Relaxed structures: Pm-3m SrTiO3(100) on P4/nmm SrTiN2(001)

1 cell of SrTiO3(100) on 1 of SrTiN2(001), with [001] along [100]; the film is strained by −0.6% and −0.6% in the plane and +0.6% along its normal. The learned potential PET-MAD placed the film on the substrate, for up to three pairs of terminations. DFT then relaxed up to 6 Å on each side of the interface, with the rest of the substrate held and the rest of the film rigid, and the same atoms of each slab alone.

The interface (12 N, 15 O, 11 Sr and 11 Ti atoms), relaxed in r2SCAN+rVV10:
49
Lattice="3.877 0 0 0 3.877 0 0 0 53.76" pbc="T T F"
Sr 0.007 1.942 6.792
N 1.942 0 6.949
Ti 1.94 0.003 8.764
N 3.875 0.002 9.424
N 1.935 1.941 9.426
Ti 0 1.94 10.082
N 0 1.939 11.91
Sr 1.939 0 12.016
Sr 0 1.939 14.506
N 1.939 0 14.613
Ti 1.939 0 16.441
N 0 0 17.107
N 1.939 1.939 17.107
Ti 0 1.939 17.774
N 0 1.939 19.602
Sr 1.939 0 19.708
Sr 0 1.939 22.198
N 1.939 0 22.305
Ti 1.939 0.001 24.128
N 0 0.001 24.775
N 1.939 1.939 24.775
Ti 0.001 1.94 25.45
N 0.002 1.94 27.273
Sr 1.938 0.001 27.559
Ti 3.876 1.939 29.325
O 0.004 0.003 29.359
O 1.942 1.941 29.359
Sr 1.938 0 31.346
O 0.004 1.942 31.316
O 0.004 0.004 33.271
O 1.943 1.943 33.271
Ti 3.875 1.938 33.266
Sr 1.941 0.003 35.227
O 0.003 1.941 35.227
O 0.003 0.003 37.189
Ti 0.003 1.941 37.189
O 1.941 1.941 37.189
Sr 1.941 0.003 39.152
O 0.003 1.941 39.152
O 0.003 0.003 41.114
Ti 0.003 1.941 41.114
O 1.941 1.941 41.114
Sr 1.944 0.003 43.017
O 0.002 1.94 43.057
O 0.002 0.001 45.03
O 1.941 1.939 45.029
Ti 0.003 1.941 45.073
Sr 1.944 0.004 46.784
O 0.001 1.938 46.984

The strained slab of Pm-3m SrTiO3(100) alone (15 O, 5 Sr and 5 Ti atoms), relaxed in r2SCAN+rVV10:
25
Lattice="3.877 0 0 0 3.877 0 0 0 30.72" pbc="T T F"
O 1.974 1.916 6.567
Ti 3.851 1.979 6.647
O 0.034 3.852 6.567
Sr 1.939 0.014 8.388
O 0.013 1.936 8.493
O 0 0.007 10.458
Ti 0.016 1.939 10.469
O 1.94 1.946 10.458
Sr 1.945 0.004 12.405
O 0.007 1.943 12.405
O 0.007 0.004 14.368
Ti 0.007 1.943 14.368
O 1.945 1.943 14.368
Sr 1.945 0.004 16.331
O 0.007 1.943 16.331
O 0.007 0.004 18.293
Ti 0.007 1.943 18.293
O 1.945 1.943 18.293
Sr 1.947 0.005 20.195
O 0.006 1.941 20.235
O 0.006 0.002 22.209
O 1.945 1.94 22.207
Ti 0.007 1.943 22.252
Sr 1.948 0.005 23.963
O 0.005 1.94 24.162

The interface (12 N, 15 O, 11 Sr and 11 Ti atoms), relaxed in r2SCAN+rVV10:
49
Lattice="3.877 0 0 0 3.877 0 0 0 53.76" pbc="T T F"
Sr 0.007 1.942 6.56
N 1.942 0 6.717
Ti 1.94 0.003 8.532
N 3.875 0.002 9.192
N 1.935 1.941 9.194
Ti 0 1.94 9.85
N 0 1.939 11.678
Sr 1.939 0 11.785
Sr 0 1.939 14.275
N 1.939 0 14.381
Ti 1.939 0 16.209
N 0 0 16.876
N 1.939 1.939 16.876
Ti 0 1.939 17.542
N 0 1.939 19.37
Sr 1.939 0 19.477
Sr 0 1.939 21.967
N 1.939 0 22.073
Ti 1.937 0 23.895
N 3.875 0 24.562
N 1.936 1.939 24.562
Ti 3.875 1.939 25.229
N 3.874 1.939 27.053
Sr 1.936 3.876 27.134
O 1.933 3.875 29.557
Sr 3.873 1.94 29.724
Ti 1.935 0.003 31.507
O 1.933 1.937 31.536
O 3.871 3.875 31.536
Sr 3.872 1.939 33.519
O 1.933 3.876 33.494
O 1.933 1.938 35.445
Ti 1.933 3.876 35.445
O 3.871 3.876 35.445
Sr 3.871 1.938 37.407
O 1.933 3.876 37.407
O 1.933 1.938 39.37
Ti 1.933 3.876 39.37
O 3.871 3.876 39.37
Sr 3.871 1.938 41.333
O 1.933 3.876 41.333
Ti 1.912 0.003 43.261
O 1.948 1.935 43.279
O 0.006 3.873 43.28
O 1.944 3.873 45.236
Sr 3.854 1.941 45.334
Ti 1.887 0.01 47.081
O 1.972 1.928 47.176
O 0.034 3.868 47.177

The strained slab of Pm-3m SrTiO3(100) alone (15 O, 5 Sr and 5 Ti atoms), relaxed in r2SCAN+rVV10:
25
Lattice="3.877 0 0 0 3.877 0 0 0 30.72" pbc="T T F"
O 1.93 3.877 6.554
Sr 3.867 1.939 6.756
Ti 1.927 0 8.469
O 1.93 1.938 8.511
O 3.868 3.877 8.511
O 1.93 0 10.479
Sr 3.868 1.938 10.521
Ti 1.93 0 12.428
O 3.868 0 12.428
O 1.93 1.939 12.428
O 1.93 0 14.391
Sr 3.868 1.939 14.391
Ti 1.93 0 16.354
O 3.868 0 16.354
O 1.93 1.939 16.354
O 1.93 0 18.316
Sr 3.868 1.939 18.316
Ti 1.909 0.004 20.245
O 1.945 1.936 20.262
O 0.002 3.874 20.263
O 1.941 3.874 22.22
Sr 3.851 1.942 22.317
Ti 1.883 0.011 24.065
O 1.968 1.929 24.16
O 0.031 3.869 24.16
